Relaxed structures: SrSnO3/PbHfO3 on PbHfO3(001)

Each layer is strained to the substrate's lattice, and an alloy is one ordered cell. In a superlattice, the layers' middles were held while the interfaces relaxed.

A superlattice of the two layers (Hf11O72Pb11Sn13Sr13), relaxed in r2SCAN:
120
Lattice="5.814 0 0 0 5.814 0 0 0 48.5765" pbc="T T T"
Hf 0.03 0.042 0.002
Sn 2.895 2.937 0.003
O 4.194 1.296 0.224
O 4.51 4.194 0.231
Pb 2.98 0.226 2.04
O 2.613 2.778 2.044
Pb 5.744 3.142 2.04
O 0.281 5.685 2.06
O 4.179 1.265 3.87
O 4.537 4.175 3.873
Hf 0.004 0.044 4.125
Hf 2.904 2.95 4.117
O 1.334 1.568 4.394
O 1.57 4.472 4.398
Pb 2.874 0.153 6.155
O 3.284 2.822 6.158
Pb 0.034 3.064 6.156
O 5.43 5.725 6.166
O 1.283 1.622 7.928
O 1.624 4.529 7.928
Hf 0 0 8.214
Hf 2.907 2.907 8.214
O 4.19 1.285 8.5
O 4.531 4.192 8.5
O 0.377 0.036 10.267
Pb 5.775 2.846 10.267
O 2.53 2.943 10.267
Pb 2.946 5.753 10.267
O 4.19 1.285 12.035
O 4.531 4.192 12.035
Hf 0 0 12.321
Hf 2.907 2.907 12.321
O 1.283 1.622 12.607
O 1.624 4.529 12.607
Pb 2.868 0.061 14.374
O 3.284 2.871 14.374
Pb 0.039 2.968 14.374
O 5.437 5.778 14.374
O 1.328 1.574 16.134
O 1.579 4.48 16.14
Hf 0.002 0.034 16.418
Hf 2.906 2.938 16.419
O 4.194 1.281 16.68
O 4.531 4.186 16.681
Pb 2.968 0.219 18.502
O 2.608 2.782 18.49
Pb 5.753 3.135 18.489
O 0.302 5.695 18.491
O 4.174 1.257 20.335
O 4.529 4.187 20.297
Hf 0.013 0.04 20.556
Hf 2.903 2.95 20.551
O 1.354 1.552 20.843
O 1.591 4.488 20.847
Sr 2.883 0.147 22.591
O 3.27 2.84 22.594
Pb 0.079 3.039 22.607
O 5.423 5.742 22.593
O 1.307 1.595 24.307
O 1.607 4.512 24.3
Sn 2.921 2.905 24.597
Sn 5.801 5.807 24.593
O 4.196 1.291 24.898
O 4.501 4.218 24.923
O 0.419 0.091 26.591
Sr 5.784 2.754 26.594
O 2.484 2.991 26.592
Sr 2.934 5.665 26.602
O 4.203 1.297 28.296
O 4.519 4.203 28.295
Sn 2.907 2.905 28.59
Sn -0.001 5.812 28.589
O 1.296 1.607 28.886
O 1.612 4.515 28.884
Sr 2.875 0.149 30.587
O 3.325 2.818 30.587
Sr 0.031 3.056 30.587
O 5.395 5.724 30.587
O 1.296 1.609 32.288
O 1.611 4.516 32.288
Sn 0 0 32.584
Sn 2.907 2.907 32.584
O 4.203 1.298 32.88
O 4.518 4.205 32.88
O 0.418 0.089 34.583
Sr 5.782 2.758 34.583
O 2.489 2.996 34.583
Sr 2.939 5.665 34.583
O 4.203 1.298 36.286
O 4.518 4.205 36.286
Sn 0 0 36.582
Sn 2.907 2.907 36.582
O 1.296 1.609 36.878
O 1.611 4.516 36.878
Sr 2.875 0.149 38.581
O 3.325 2.818 38.581
Sr 0.032 3.056 38.581
O 5.396 5.725 38.581
O 1.296 1.609 40.281
O 1.612 4.516 40.281
Sn 0.001 0 40.576
Sn 2.907 2.906 40.578
O 4.203 1.297 40.874
O 4.519 4.204 40.874
O 0.421 0.088 42.572
Sr 5.784 2.756 42.573
O 2.489 2.996 42.574
Sr 2.94 5.662 42.574
O 4.201 1.293 44.278
O 4.523 4.199 44.279
Sn 2.909 2.905 44.573
Sn 0.003 5.812 44.566
O 1.3 1.607 44.866
O 1.614 4.514 44.868
Sr 2.897 0.142 46.561
O 3.325 2.827 46.569
Sr 0.033 3.054 46.559
O 5.435 5.743 46.562
O 1.354 1.564 48.28
O 1.563 4.461 48.277
